Relaxed structures from a DFT study of N on O's site next to a vacancy of O in Ga2O3 (C2/m)

They can include metastable forms and reference structures, such as a clean host or a free molecule. Learned potentials proposed many of the starting structures, and made any amorphous part.

A periodic cell (Ga68NO100, charge +2, net moment 1 μB), relaxed in HSE06:
169
Lattice="-3.3664 -4.563 -11.2802 -1.3865 -12.168 5.6401 -10.8923 6.084 -5.6401" pbc="T T T"
Ga -13.577 1.514 -15.246
O -13.107 -4.566 -13.483
O -13.111 -1.522 -13.488
O -13.12 1.514 -13.482
Ga -10.215 -3.05 -12.947
Ga -10.181 -0.023 -12.943
O -9.195 -1.548 -12.665
O -9.234 -4.576 -12.648
Ga -13.444 -6.084 -12.328
Ga -13.434 -3.046 -12.331
Ga -13.425 -0.005 -12.329
O -11.534 0.005 -11.655
O -11.554 -6.096 -11.621
O -5.464 -4.574 -11.59
O -11.543 -3.05 -11.642
O -13.607 -7.61 -10.895
O -7.486 -6.094 -10.9
O -13.606 -4.562 -10.911
O -7.465 -3.041 -10.937
O -13.576 -1.524 -10.931
Ga -11.705 -10.653 -10.214
Ga -11.716 -7.594 -10.205
Ga -5.596 -6.097 -10.202
Ga -11.72 -4.556 -10.226
Ga -5.596 -3.034 -10.199
Ga -11.699 -1.509 -10.247
Ga -11.681 1.516 -10.244
O -3.675 -6.086 -9.917
O -9.793 -4.546 -9.882
O -9.797 -1.478 -9.932
O -9.768 1.56 -9.928
O -9.795 -7.612 -9.81
Ga -8.803 -9.156 -9.672
Ga -8.826 -3 -9.683
Ga -8.817 -6.07 -9.601
Ga -8.795 0.034 -9.632
O -12.04 -12.179 -9.074
O -12.034 -9.127 -9.065
O -5.938 -7.612 -9.056
O -12.044 -3.025 -9.08
O -5.906 -1.512 -9.07
O -12.044 0.014 -9.084
O -12.035 3.049 -9.09
O -12.031 -6.068 -9.047
O -5.946 -4.569 -9.047
O -8.326 -12.205 -7.86
O -8.265 -9.22 -7.911
O -8.296 -2.935 -7.919
O -8.337 0.045 -7.857
O -8.379 -6.054 -7.783
Ga -5.443 -10.649 -7.305
Ga -11.567 -9.148 -7.294
Ga -5.438 -7.599 -7.295
Ga -11.566 -6.044 -7.267
Ga -5.463 -4.577 -7.283
Ga -11.583 -3.006 -7.311
Ga -5.459 -1.515 -7.293
Ga -11.585 0.021 -7.308
Ga -11.603 3.05 -7.306
O -4.46 -12.173 -7.012
O -10.573 -10.672 -7.024
O -4.474 -9.118 -6.991
O -4.466 -6.083 -6.986
O -10.559 -4.514 -7.013
O -4.496 -3.052 -6.983
O -10.585 -1.496 -7.025
O -10.6 1.543 -7.016
O -10.603 4.582 -7.041
N -10.53 -7.592 -6.94
Ga -8.659 -4.399 -6.852
Ga -8.601 -7.747 -6.836
Ga -8.666 -13.718 -6.707
Ga -8.666 -10.709 -6.692
Ga -2.569 -3.059 -6.701
Ga -8.682 -1.449 -6.696
Ga -8.687 1.555 -6.702
O -6.791 -13.704 -6.007
O -6.782 -10.644 -6.003
O -12.947 -9.137 -6.032
O -6.852 -7.508 -6.003
O -12.953 -6.064 -6.01
O -6.872 -4.648 -5.993
O -6.806 -1.528 -5.997
O -6.808 1.538 -6.003
O -8.834 -12.173 -5.284
O -8.8 -9.125 -5.297
O -2.684 -4.545 -5.287
O -8.834 -3.071 -5.313
O -8.852 0.007 -5.281
O -8.854 3.057 -5.277
O -2.714 -1.499 -5.247
Ga -13.122 -7.671 -4.683
Ga -6.954 -12.168 -4.595
Ga -6.956 -9.138 -4.575
Ga -6.974 -3.038 -4.586
Ga -6.978 0.001 -4.587
Ga -6.953 3.035 -4.588
O -11.15 -7.615 -4.45
Ga -6.738 -6.077 -4.54
O -11.179 -4.533 -4.374
O -5.063 -15.222 -4.277
O -5.049 -12.167 -4.269
O -5.045 -9.103 -4.275
O -4.919 -6.076 -4.262
O -5.056 -3.063 -4.263
O -11.159 -1.543 -4.281
O -5.069 -0.007 -4.262
O -11.183 1.52 -4.266
Ga -4.08 -13.695 -3.975
Ga -4.068 -10.644 -3.987
Ga -10.143 -9.093 -3.998
Ga -3.981 -7.631 -3.973
Ga -3.975 -4.527 -3.964
Ga -10.158 -3.063 -3.984
Ga -4.089 -1.526 -3.973
Ga -10.2 -0.008 -3.981
Ga -10.202 3.042 -3.98
O -7.296 -7.555 -3.472
Ga -11.048 -6.087 -3.47
O -7.305 -4.605 -3.463
O -7.297 -10.641 -3.43
O -7.319 -1.537 -3.429
O -7.311 1.518 -3.437
O -3.638 -13.697 -2.195
O -3.624 -10.635 -2.205
O -9.741 -9.08 -2.215
O -3.57 -7.601 -2.202
O -9.824 -6.078 -2.16
O -3.561 -4.546 -2.193
O -9.737 -3.059 -2.198
O -3.585 -1.516 -2.204
O -3.557 1.477 -2.218
Ga -6.846 -10.64 -1.652
Ga -6.848 -7.59 -1.669
Ga -6.848 -4.566 -1.666
Ga -6.859 -1.533 -1.652
O -5.864 -12.162 -1.354
O -5.861 -9.109 -1.388
O -5.839 -6.077 -1.409
O -11.992 -4.57 -1.39
O -5.859 -3.049 -1.361
Ga -3.952 -12.16 -1.059
Ga -3.951 -9.107 -1.062
Ga -3.921 -6.08 -1.053
Ga -10.065 -7.608 -0.981
Ga -10.065 -4.542 -0.979
Ga -3.933 -3.039 -1.04
Ga -3.974 -0.011 -1.04
O -2.049 -9.112 -0.393
O -8.181 -7.588 -0.368
O -2.031 -6.081 -0.366
O -8.176 -4.565 -0.355
O -2.042 -3.026 -0.353
O -4.087 -4.564 0.343
O -4.095 -10.664 0.383
O -4.09 -7.605 0.35
O -10.238 -6.08 0.401
Ga -2.222 -10.571 0.963
Ga -2.187 -7.59 1.04
Ga -2.197 -4.565 1.044
O -6.424 -6.105 1.349
O -6.428 -9.137 1.362
Ga -5.43 -7.623 1.648
Ga -5.461 -10.659 1.662
O -2.181 -12.176 2.233
O -2.541 -9.12 2.189
O -2.521 -6.085 2.198
Ga -2.091 -9.119 3.967
Ga -2.147 -12.161 4.122

A periodic cell (Ga68NO100, charge +1), relaxed in HSE06:
169
Lattice="-3.3664 -4.563 -11.2802 -1.3865 -12.168 5.6401 -10.8923 6.084 -5.6401" pbc="T T T"
Ga -13.503 1.5 -15.252
O -13.135 -4.57 -13.475
O -13.122 -1.511 -13.486
O -13.069 1.522 -13.482
Ga -10.136 -3.047 -12.909
Ga -10.165 -0.002 -12.937
O -9.158 -4.587 -12.631
O -9.14 -1.519 -12.628
Ga -13.469 -6.102 -12.34
Ga -13.446 -3.037 -12.338
Ga -13.451 0.018 -12.346
O -11.551 -6.086 -11.669
O -5.467 -4.569 -11.683
O -11.534 -3.041 -11.658
O -11.544 0.002 -11.673
O -7.452 -6.065 -10.962
O -13.575 -7.59 -10.927
O -13.596 -4.533 -10.888
O -13.59 -1.544 -10.9
Ga -5.574 -6.061 -10.259
Ga -11.727 -4.627 -10.313
Ga -11.719 -1.443 -10.315
Ga -11.706 -10.647 -10.238
Ga -11.688 -7.613 -10.242
Ga -5.388 -2.964 -10.191
Ga -11.701 1.541 -10.233
O -9.794 -4.577 -10.003
O -9.794 -1.478 -9.993
O -9.777 -7.568 -9.925
O -3.659 -6.064 -9.917
O -9.8 1.522 -9.895
Ga -8.808 -9.099 -9.625
Ga -8.767 -6.048 -9.634
Ga -8.78 0.006 -9.61
O -12.022 -12.174 -9.069
O -12.049 -9.119 -9.085
O -5.917 -7.574 -9.09
O -12.053 -6.083 -9.087
O -5.912 -4.485 -9.138
Ga -9.667 -3.029 -9.086
O -12.054 0.008 -9.085
O -12.045 3.047 -9.077
O -11.706 -3.034 -9.041
O -5.965 -1.539 -9.008
O -8.339 -12.071 -7.917
O -8.359 -9.092 -7.853
O -8.359 -6.048 -7.85
O -8.444 -3.034 -7.778
O -8.377 -0.012 -7.82
Ga -5.451 -10.642 -7.287
Ga -11.596 -9.114 -7.307
Ga -5.46 -7.59 -7.31
Ga -11.61 -6.079 -7.306
Ga -5.467 -4.536 -7.334
Ga -5.452 -1.514 -7.265
Ga -11.603 0.007 -7.307
Ga -11.587 3.042 -7.304
Ga -5.527 -13.711 -7.211
Ga -11.665 -3.036 -7.153
O -4.486 -12.182 -6.998
O -10.604 -10.628 -7.025
O -4.468 -9.11 -7.01
O -10.611 -7.588 -7.017
O -4.474 -6.057 -7.042
O -10.615 -4.545 -7.03
O -4.448 -3.037 -7.022
O -10.612 -1.53 -7.023
O -10.607 1.518 -7.002
O -10.6 4.562 -6.997
Ga -8.606 -13.563 -6.829
Ga -8.697 -10.595 -6.673
Ga -8.693 -7.584 -6.699
Ga -2.533 -3.038 -6.697
Ga -8.693 1.524 -6.682
Ga -8.685 -4.573 -6.619
Ga -8.683 -1.5 -6.608
O -6.804 -10.616 -6.013
O -12.928 -9.125 -6
O -6.803 -7.584 -6.015
O -12.935 -6.069 -5.988
O -6.797 -4.551 -6.018
O -6.799 -1.527 -5.971
O -6.802 1.506 -5.993
N -6.927 -13.772 -5.929
O -8.891 -12.083 -5.297
O -8.859 -9.095 -5.279
O -8.857 -6.071 -5.275
O -2.7 -4.575 -5.287
O -2.7 -1.53 -5.297
O -8.849 3.034 -5.264
O -8.859 -3.043 -5.226
O -8.858 -0.005 -5.244
Ga -6.987 -12.227 -4.624
Ga -6.969 -9.15 -4.6
Ga -13.094 -7.602 -4.593
Ga -6.948 -6.105 -4.6
Ga -6.964 -3.057 -4.571
Ga -6.962 -0.004 -4.566
Ga -6.962 3.034 -4.587
O -5.056 -9.137 -4.268
O -11.188 -7.601 -4.262
O -5.036 -6.108 -4.287
O -11.2 -4.565 -4.275
O -5.05 -3.085 -4.297
O -11.203 -1.528 -4.277
O -5.045 -0.031 -4.255
O -11.194 1.526 -4.267
O -4.934 -15.204 -4.232
O -5.038 -12.185 -4.242
Ga -4.067 -1.568 -4.055
Ga -3.983 -13.658 -3.962
Ga -4.079 -10.656 -3.967
Ga -10.2 -9.125 -3.98
Ga -4.065 -7.626 -3.978
Ga -10.203 -6.082 -3.977
Ga -4.047 -4.593 -3.996
Ga -10.221 -3.046 -3.953
Ga -10.225 -0.003 -3.97
Ga -10.21 3.047 -3.985
O -7.299 -10.679 -3.447
O -7.3 -7.621 -3.446
O -7.284 -4.59 -3.438
O -7.281 -1.529 -3.415
O -7.255 1.517 -3.403
O -3.563 -1.645 -2.291
O -3.549 -13.675 -2.19
O -3.565 -10.634 -2.199
O -9.737 -9.13 -2.202
O -3.559 -7.65 -2.214
O -9.732 -6.087 -2.207
O -3.588 -4.611 -2.221
O -9.733 -3.048 -2.199
O -3.68 1.478 -2.176
Ga -6.857 -10.667 -1.672
Ga -6.85 -7.621 -1.673
Ga -6.826 -4.59 -1.663
Ga -6.814 -1.538 -1.65
O -5.866 -9.144 -1.374
O -5.835 -6.114 -1.388
O -11.979 -4.567 -1.358
O -5.834 -3.066 -1.379
O -5.839 -12.166 -1.349
Ga -3.874 -0.165 -1.231
Ga -10.064 -7.61 -1.05
Ga -3.918 -6.12 -1.059
Ga -3.926 -3.114 -1.057
Ga -3.923 -12.163 -1.041
Ga -3.974 -9.139 -1.03
Ga -10.067 -4.567 -1.05
O -8.178 -7.618 -0.364
O -2.045 -6.095 -0.363
O -8.174 -4.562 -0.373
O -2.045 -3.046 -0.374
O -2.101 -9.131 -0.297
O -4.113 -10.654 0.382
O -4.105 -7.604 0.351
O -10.21 -6.098 0.358
O -4.093 -4.567 0.359
Ga -2.209 -4.554 1.045
Ga -2.234 -10.651 1.104
Ga -2.237 -7.603 1.108
O -6.438 -6.047 1.336
O -6.428 -9.124 1.381
Ga -5.473 -7.573 1.605
Ga -5.471 -10.662 1.654
O -2.568 -12.179 2.226
O -2.54 -6.065 2.214
O -2.564 -9.131 2.254
Ga -2.068 -12.166 3.991

A periodic cell (Ga68NO100, charge -1), relaxed in HSE06:
169
Lattice="-3.3664 -4.563 -11.2802 -1.3865 -12.168 5.6401 -10.8923 6.084 -5.6401" pbc="T T T"
Ga -13.558 1.517 -15.261
O -13.103 -4.565 -13.484
O -13.089 -1.517 -13.492
O -13.106 1.522 -13.486
Ga -10.2 -2.936 -12.944
Ga -10.154 0.259 -12.932
O -9.237 -4.498 -12.651
O -9.258 -1.385 -12.693
Ga -13.427 -6.091 -12.32
Ga -13.412 -3.033 -12.326
Ga -13.417 0 -12.326
O -11.547 -6.08 -11.637
O -5.415 -4.574 -11.649
O -11.544 -3.034 -11.643
O -11.557 0.008 -11.629
O -13.608 -7.607 -10.916
O -7.472 -6.087 -10.909
O -13.603 -4.571 -10.91
O -7.472 -3.066 -10.9
O -13.591 -1.519 -10.917
Ga -5.569 -3.039 -10.25
Ga -11.735 -10.65 -10.242
Ga -11.718 -7.627 -10.213
Ga -5.575 -6.081 -10.234
Ga -11.713 -4.575 -10.224
Ga -11.694 -1.512 -10.242
Ga -11.727 1.52 -10.239
O -9.808 1.53 -9.966
O -9.795 -7.625 -9.908
O -3.658 -6.087 -9.911
O -9.801 -4.579 -9.901
O -9.802 -1.527 -9.892
Ga -8.769 0.006 -9.685
Ga -8.822 -9.15 -9.612
Ga -8.816 -6.1 -9.614
Ga -8.819 -3.048 -9.617
O -12.059 -12.155 -9.089
O -12.049 -9.14 -9.081
O -5.913 -7.608 -9.07
O -12.042 -6.107 -9.067
O -5.902 -4.567 -9.074
O -12.045 -3.052 -9.076
O -12.058 -0.002 -9.067
O -12.063 3.041 -9.067
O -5.897 -1.551 -9.047
O -8.302 -12.142 -7.912
O -8.389 -0.006 -7.861
O -8.435 -9.203 -7.814
O -8.382 -6.13 -7.834
O -8.371 -3.068 -7.837
Ga -5.37 -10.637 -7.318
Ga -11.539 -9.393 -7.287
Ga -5.441 -7.599 -7.296
Ga -11.585 -6.192 -7.292
Ga -5.441 -4.564 -7.3
Ga -11.583 -3.091 -7.304
Ga -5.439 -1.526 -7.281
Ga -11.58 -0.021 -7.303
Ga -11.594 3.032 -7.299
O -4.439 -12.184 -7.023
O -4.419 -9.101 -7.025
O -10.636 -7.744 -7.005
O -4.45 -6.082 -7.01
O -10.618 -4.631 -7.009
O -4.455 -3.048 -6.991
O -10.611 -1.554 -7
O -10.607 1.512 -7.011
O -10.607 4.555 -7.012
Ga -8.727 -7.648 -6.664
Ga -8.701 -4.59 -6.684
Ga -2.533 -3.039 -6.688
Ga -8.692 -1.526 -6.705
Ga -8.687 1.511 -6.703
Ga -8.723 -13.606 -6.646
Ga -8.495 -10.707 -6.624
O -6.758 -13.746 -6.003
O -6.677 -10.561 -6.011
O -12.953 -9.119 -5.994
O -6.795 -7.598 -6.014
O -12.939 -6.096 -6.004
O -6.799 -4.571 -6.012
O -6.803 -1.524 -6.004
O -6.802 1.52 -6.008
N -8.811 -12.127 -5.334
O -8.829 -9.102 -5.258
O -8.857 -6.092 -5.274
O -2.724 -4.559 -5.27
O -8.852 -3.05 -5.274
O -2.722 -1.51 -5.27
O -8.85 -0.001 -5.279
O -8.853 3.043 -5.288
Ga -7.012 -12.18 -4.556
Ga -6.923 -9.107 -4.584
Ga -13.099 -7.619 -4.607
Ga -6.953 -6.078 -4.606
Ga -6.967 -3.03 -4.594
Ga -6.963 0.016 -4.592
Ga -6.969 3.06 -4.579
O -5.039 -15.22 -4.269
O -5.068 -12.168 -4.272
O -5.015 -9.104 -4.263
O -11.187 -7.603 -4.262
O -5.038 -6.075 -4.267
O -11.183 -4.562 -4.271
O -5.053 -3.027 -4.262
O -11.178 -1.517 -4.27
O -5.048 0.015 -4.263
O -11.176 1.525 -4.273
Ga -4.073 -13.686 -3.986
Ga -4.07 -10.651 -3.983
Ga -10.2 -9.131 -3.994
Ga -4.031 -7.587 -3.98
Ga -10.2 -6.084 -3.978
Ga -4.062 -4.547 -3.978
Ga -10.196 -3.041 -3.979
Ga -4.061 -1.506 -3.974
Ga -10.188 0.003 -3.981
Ga -10.186 3.045 -3.982
O -7.25 -10.611 -3.414
O -7.275 -7.586 -3.436
O -7.288 -4.555 -3.441
O -7.297 -1.505 -3.433
O -7.304 1.537 -3.438
O -3.622 -13.68 -2.208
O -3.611 -10.647 -2.204
O -9.749 -9.134 -2.217
O -3.588 -7.589 -2.203
O -9.732 -6.09 -2.21
O -3.615 -4.541 -2.197
O -9.725 -3.046 -2.208
O -3.622 -1.492 -2.194
O -3.638 1.573 -2.183
Ga -6.831 -7.586 -1.66
Ga -6.838 -4.539 -1.662
Ga -6.838 -1.471 -1.656
Ga -6.824 -10.629 -1.64
O -5.853 -12.162 -1.352
O -5.838 -9.104 -1.362
O -5.847 -6.062 -1.365
O -11.977 -4.576 -1.39
O -5.861 -3.009 -1.369
Ga -3.925 -9.119 -1.052
Ga -10.077 -7.613 -1.057
Ga -10.074 -4.568 -1.051
Ga -3.938 -12.167 -1.041
Ga -3.929 -6.071 -1.046
Ga -3.948 -3.019 -1.038
Ga -3.955 0.042 -1.038
O -2.04 -9.136 -0.369
O -8.188 -7.604 -0.384
O -2.038 -6.078 -0.367
O -8.188 -4.561 -0.376
O -2.05 -3.041 -0.362
O -10.25 -6.087 0.346
O -4.097 -10.642 0.373
O -4.085 -7.598 0.35
O -4.101 -4.566 0.379
Ga -2.206 -10.653 1.043
Ga -2.2 -7.604 1.044
Ga -2.2 -4.559 1.041
O -6.435 -9.124 1.342
O -6.45 -6.095 1.365
Ga -5.446 -7.609 1.627
Ga -5.443 -10.632 1.677
O -2.546 -12.172 2.203
O -2.526 -9.126 2.198
O -2.514 -6.077 2.202
Ga -2.088 -12.175 3.978
Ga -2.083 -9.137 3.98

A periodic cell (Ga68NO100, charge +2, net moment 1 μB), relaxed in DD-r2SCAN (26.5% exact exchange):
169
Lattice="-3.3153 -4.5262 -11.2031 -1.3831 -12.0698 5.6015 -10.7797 6.0349 -5.6015" pbc="T T T"
Ga -13.418 1.5 -15.139
O -12.952 -4.531 -13.389
O -12.957 -1.511 -13.393
O -12.966 1.501 -13.388
Ga -10.102 -3.027 -12.857
Ga -10.068 -0.025 -12.853
O -9.123 -4.54 -12.563
O -9.085 -1.537 -12.579
Ga -13.294 -6.036 -12.24
Ga -13.286 -3.022 -12.244
Ga -13.276 -0.006 -12.241
O -11.412 -3.026 -11.556
O -11.403 0.003 -11.569
O -11.423 -6.048 -11.536
O -5.391 -4.539 -11.503
O -7.379 -3.019 -10.863
O -13.433 -1.513 -10.858
O -13.464 -7.55 -10.823
O -7.4 -6.047 -10.827
O -13.462 -4.526 -10.839
Ga -11.594 -4.52 -10.155
Ga -11.574 -1.499 -10.175
Ga -11.555 1.502 -10.173
Ga -11.581 -10.569 -10.143
Ga -11.591 -7.535 -10.135
Ga -5.528 -6.049 -10.13
Ga -5.529 -3.012 -10.127
O -9.691 -1.468 -9.859
O -9.661 1.546 -9.855
O -3.626 -6.039 -9.844
O -9.687 -4.511 -9.809
O -9.69 -7.553 -9.739
Ga -8.701 -9.085 -9.603
Ga -8.724 -2.977 -9.614
Ga -8.691 0.031 -9.563
Ga -8.714 -6.024 -9.533
O -11.922 -12.082 -9.009
O -11.917 -9.056 -9.002
O -5.876 -7.552 -8.99
O -11.913 -6.021 -8.985
O -5.884 -4.534 -8.982
O -11.925 -3.002 -9.015
O -5.843 -1.501 -9.005
O -11.925 0.012 -9.02
O -11.913 3.023 -9.025
O -8.167 -9.148 -7.855
O -8.198 -2.913 -7.863
O -8.226 -12.108 -7.804
O -8.237 0.043 -7.801
O -8.279 -6.008 -7.729
Ga -5.384 -10.565 -7.253
Ga -11.468 -2.983 -7.259
Ga -11.47 0.02 -7.256
Ga -11.486 3.024 -7.254
Ga -11.456 -9.078 -7.244
Ga -5.378 -7.539 -7.242
Ga -11.455 -5.995 -7.218
Ga -5.405 -4.542 -7.23
Ga -5.401 -1.504 -7.242
O -4.404 -12.077 -6.964
O -10.461 -10.588 -6.978
O -10.448 -4.48 -6.967
O -10.473 -1.485 -6.978
O -10.487 1.529 -6.969
O -10.489 4.546 -6.994
O -4.418 -9.047 -6.943
N -10.42 -7.532 -6.898
O -4.41 -6.034 -6.937
O -4.44 -3.029 -6.935
Ga -8.505 -7.686 -6.788
Ga -8.565 -4.366 -6.802
Ga -8.571 -13.609 -6.657
Ga -2.533 -3.035 -6.652
Ga -8.594 1.54 -6.652
Ga -8.572 -10.623 -6.644
Ga -8.589 -1.44 -6.647
O -6.714 -13.596 -5.959
O -6.705 -10.561 -5.956
O -12.813 -9.065 -5.985
O -6.775 -7.449 -5.956
O -12.821 -6.017 -5.963
O -6.729 -1.517 -5.951
O -6.731 1.523 -5.955
O -6.797 -4.613 -5.947
O -8.71 -9.055 -5.264
O -2.653 -4.511 -5.252
O -8.744 -3.044 -5.281
O -8.744 -12.078 -5.249
O -2.684 -1.489 -5.212
O -8.763 0.006 -5.247
O -8.766 3.03 -5.242
Ga -6.882 -12.072 -4.562
Ga -12.991 -7.609 -4.647
Ga -6.903 -3.015 -4.554
Ga -6.907 0 -4.555
Ga -6.883 3.01 -4.554
Ga -6.884 -9.066 -4.542
Ga -6.676 -6.029 -4.506
O -11.04 -7.558 -4.41
O -11.065 -4.497 -4.34
O -5.01 -15.1 -4.242
O -4.997 -12.07 -4.234
O -4.993 -9.03 -4.241
O -4.871 -6.029 -4.227
O -5.004 -3.042 -4.229
O -11.049 -1.532 -4.247
O -5.018 -0.009 -4.227
O -11.074 1.506 -4.231
Ga -4.019 -10.559 -3.957
Ga -10.034 -9.023 -3.968
Ga -10.049 -3.038 -3.955
Ga -10.093 -0.008 -3.951
Ga -4.03 -13.586 -3.946
Ga -3.933 -7.57 -3.942
Ga -3.927 -4.494 -3.933
Ga -4.041 -1.516 -3.943
Ga -10.095 3.016 -3.95
O -7.232 -10.557 -3.404
O -7.232 -7.497 -3.445
Ga -10.933 -6.04 -3.442
O -7.241 -4.568 -3.437
O -7.254 -1.525 -3.404
O -7.246 1.504 -3.411
O -3.593 -13.588 -2.178
O -3.579 -10.551 -2.188
O -9.637 -9.01 -2.197
O -3.526 -7.541 -2.183
O -3.516 -4.51 -2.175
O -9.634 -3.036 -2.181
O -3.539 -1.505 -2.188
O -3.511 1.463 -2.201
O -9.716 -6.03 -2.143
Ga -6.788 -7.53 -1.656
Ga -6.788 -4.53 -1.654
Ga -6.785 -10.556 -1.639
Ga -6.797 -1.521 -1.639
O -5.803 -9.037 -1.379
O -5.781 -6.029 -1.4
O -11.874 -4.537 -1.383
O -5.8 -3.026 -1.354
O -5.805 -12.065 -1.345
Ga -3.912 -9.035 -1.051
Ga -3.913 -12.063 -1.049
Ga -9.968 -7.549 -0.973
Ga -3.882 -6.032 -1.043
Ga -9.967 -4.507 -0.97
Ga -3.894 -3.016 -1.03
Ga -3.933 -0.012 -1.028
O -2.028 -9.04 -0.384
O -8.102 -7.53 -0.358
O -2.01 -6.033 -0.357
O -8.096 -4.529 -0.346
O -2.02 -3.002 -0.344
O -4.055 -7.545 0.348
O -4.053 -4.529 0.34
O -4.062 -10.579 0.38
O -10.146 -6.033 0.395
Ga -2.205 -10.489 0.96
Ga -2.17 -7.531 1.035
Ga -2.181 -4.529 1.04
O -6.37 -6.059 1.346
O -6.374 -9.064 1.359
Ga -5.378 -7.563 1.64
Ga -5.41 -10.575 1.653
O -2.173 -12.079 2.219
O -2.526 -9.05 2.177
O -2.51 -6.039 2.186
Ga -2.082 -9.048 3.943
Ga -2.143 -12.065 4.091

A periodic cell (Ga68NO100, charge +1), relaxed in DD-r2SCAN (26.5% exact exchange):
169
Lattice="-3.3153 -4.5262 -11.2031 -1.3831 -12.0698 5.6015 -10.7797 6.0349 -5.6015" pbc="T T T"
Ga -13.418 -1.5 -15.156
Ga -13.345 1.491 -15.143
O -12.98 -4.531 -13.38
O -12.968 -1.495 -13.391
O -12.915 1.513 -13.385
Ga -10.024 -3.019 -12.818
Ga -10.053 0.003 -12.845
O -9.049 -4.547 -12.543
O -9.033 -1.503 -12.541
Ga -13.318 -6.05 -12.251
Ga -13.296 -3.01 -12.25
Ga -13.303 0.02 -12.257
O -11.421 -6.033 -11.582
O -5.394 -4.528 -11.594
O -11.404 -3.013 -11.572
O -11.413 0.006 -11.585
O -13.432 -7.525 -10.851
O -7.365 -6.017 -10.888
O -13.453 -4.493 -10.813
O -13.446 -1.528 -10.825
Ga -11.58 -10.557 -10.165
Ga -11.562 -7.548 -10.169
Ga -5.505 -6.011 -10.184
Ga -11.6 -4.585 -10.239
Ga -11.592 -1.43 -10.24
Ga -11.574 1.53 -10.161
Ga -5.328 -2.94 -10.118
O -9.669 -7.504 -9.851
O -9.683 -4.539 -9.929
O -9.683 -1.462 -9.919
O -3.61 -6.012 -9.843
O -9.691 1.512 -9.821
Ga -8.703 -9.022 -9.556
Ga -8.66 -5.998 -9.565
Ga -8.672 0.01 -9.54
O -5.851 -4.449 -9.07
O -11.902 -12.071 -9.003
O -11.929 -9.041 -9.019
O -5.855 -7.511 -9.023
O -11.929 -6.029 -9.021
O -11.587 -3.007 -8.978
Ga -9.554 -3.002 -9.02
O -11.93 0.009 -9.019
O -11.924 3.024 -9.011
O -5.902 -1.522 -8.944
O -8.242 -11.969 -7.862
O -8.257 -9.015 -7.796
O -8.258 -5.996 -7.792
O -8.277 -0.008 -7.763
O -8.339 -3.007 -7.722
Ga -11.48 -9.036 -7.254
Ga -5.401 -7.527 -7.256
Ga -11.492 -6.026 -7.252
Ga -5.41 -4.497 -7.28
Ga -11.483 0.009 -7.253
Ga -11.469 3.02 -7.251
Ga -5.465 -13.598 -7.159
Ga -5.392 -10.554 -7.234
Ga -5.393 -1.499 -7.213
Ga -11.551 -3.008 -7.107
O -10.491 -10.537 -6.978
O -4.412 -9.034 -6.961
O -10.497 -7.523 -6.968
O -4.419 -6.006 -6.992
O -10.5 -4.502 -6.983
O -4.393 -3.01 -6.974
O -10.497 -1.517 -6.977
O -10.493 1.509 -6.952
O -4.429 -12.081 -6.949
O -10.486 4.528 -6.948
Ga -8.515 -13.45 -6.78
Ga -8.602 -10.506 -6.625
Ga -8.598 -7.519 -6.648
Ga -8.591 -4.533 -6.57
Ga -2.497 -3.011 -6.647
Ga -8.587 -1.485 -6.56
Ga -8.598 1.514 -6.632
O -6.726 -10.528 -5.964
O -12.794 -9.047 -5.952
O -6.726 -7.521 -5.965
O -6.72 -4.512 -5.968
N -6.851 -13.66 -5.885
O -12.8 -6.016 -5.94
O -6.722 -1.512 -5.923
O -6.725 1.497 -5.944
O -8.799 -11.979 -5.263
O -2.668 -1.514 -5.261
O -8.77 -9.018 -5.244
O -8.767 -6.019 -5.239
O -2.668 -4.534 -5.25
O -8.769 -3.015 -5.192
O -8.768 -0.001 -5.209
O -8.759 3.013 -5.228
Ga -6.915 -12.124 -4.59
Ga -6.898 -9.072 -4.566
Ga -12.965 -7.538 -4.557
Ga -6.877 -6.051 -4.565
Ga -6.891 3.013 -4.553
Ga -6.892 -3.029 -4.536
Ga -6.891 0 -4.532
O -4.984 -6.055 -4.25
O -4.998 -3.056 -4.26
O -4.885 -15.08 -4.196
O -4.988 -12.083 -4.207
O -5.004 -9.06 -4.232
O -11.078 -7.536 -4.225
O -11.089 -4.526 -4.239
O -11.092 -1.513 -4.242
O -4.992 -0.027 -4.221
O -11.083 1.517 -4.232
Ga -3.997 -4.552 -3.964
Ga -4.018 -1.552 -4.022
Ga -3.937 -13.546 -3.932
Ga -4.031 -10.567 -3.937
Ga -10.092 -9.048 -3.949
Ga -4.016 -7.561 -3.947
Ga -10.094 -6.03 -3.945
Ga -10.113 -3.019 -3.923
Ga -10.117 0 -3.939
O -7.234 -10.589 -3.42
O -7.234 -7.556 -3.419
O -7.218 -4.549 -3.41
O -7.214 -1.513 -3.387
O -7.19 1.509 -3.376
O -3.519 -1.627 -2.272
O -3.505 -13.561 -2.172
O -3.518 -10.544 -2.182
O -9.633 -9.053 -2.184
O -3.512 -7.586 -2.196
O -9.628 -6.035 -2.189
O -3.541 -4.571 -2.202
O -9.629 -3.02 -2.182
O -3.639 1.47 -2.16
Ga -6.795 -10.577 -1.658
Ga -6.788 -7.556 -1.659
Ga -6.763 -4.55 -1.648
Ga -6.752 -1.523 -1.635
O -5.806 -9.067 -1.364
O -5.775 -6.062 -1.378
O -5.775 -3.039 -1.369
O -5.78 -12.064 -1.341
O -11.859 -4.527 -1.349
Ga -3.835 -0.159 -1.217
Ga -3.883 -12.061 -1.031
Ga -3.933 -9.062 -1.018
Ga -9.966 -7.545 -1.039
Ga -3.878 -6.067 -1.047
Ga -9.968 -4.527 -1.038
Ga -3.885 -3.085 -1.046
O -8.097 -7.553 -0.354
O -2.022 -6.045 -0.353
O -8.094 -4.522 -0.363
O -2.021 -3.019 -0.363
O -2.078 -9.054 -0.288
O -4.07 -7.54 0.348
O -4.078 -10.566 0.378
O -10.118 -6.045 0.355
O -4.057 -4.529 0.356
Ga -2.191 -4.516 1.041
Ga -2.217 -10.563 1.098
Ga -2.22 -7.539 1.102
O -6.383 -5.994 1.332
O -6.373 -9.046 1.376
Ga -5.418 -10.573 1.645
Ga -5.421 -7.508 1.596
O -2.557 -12.077 2.216
O -2.552 -9.055 2.242
O -2.528 -6.014 2.202
Ga -2.06 -12.064 3.969
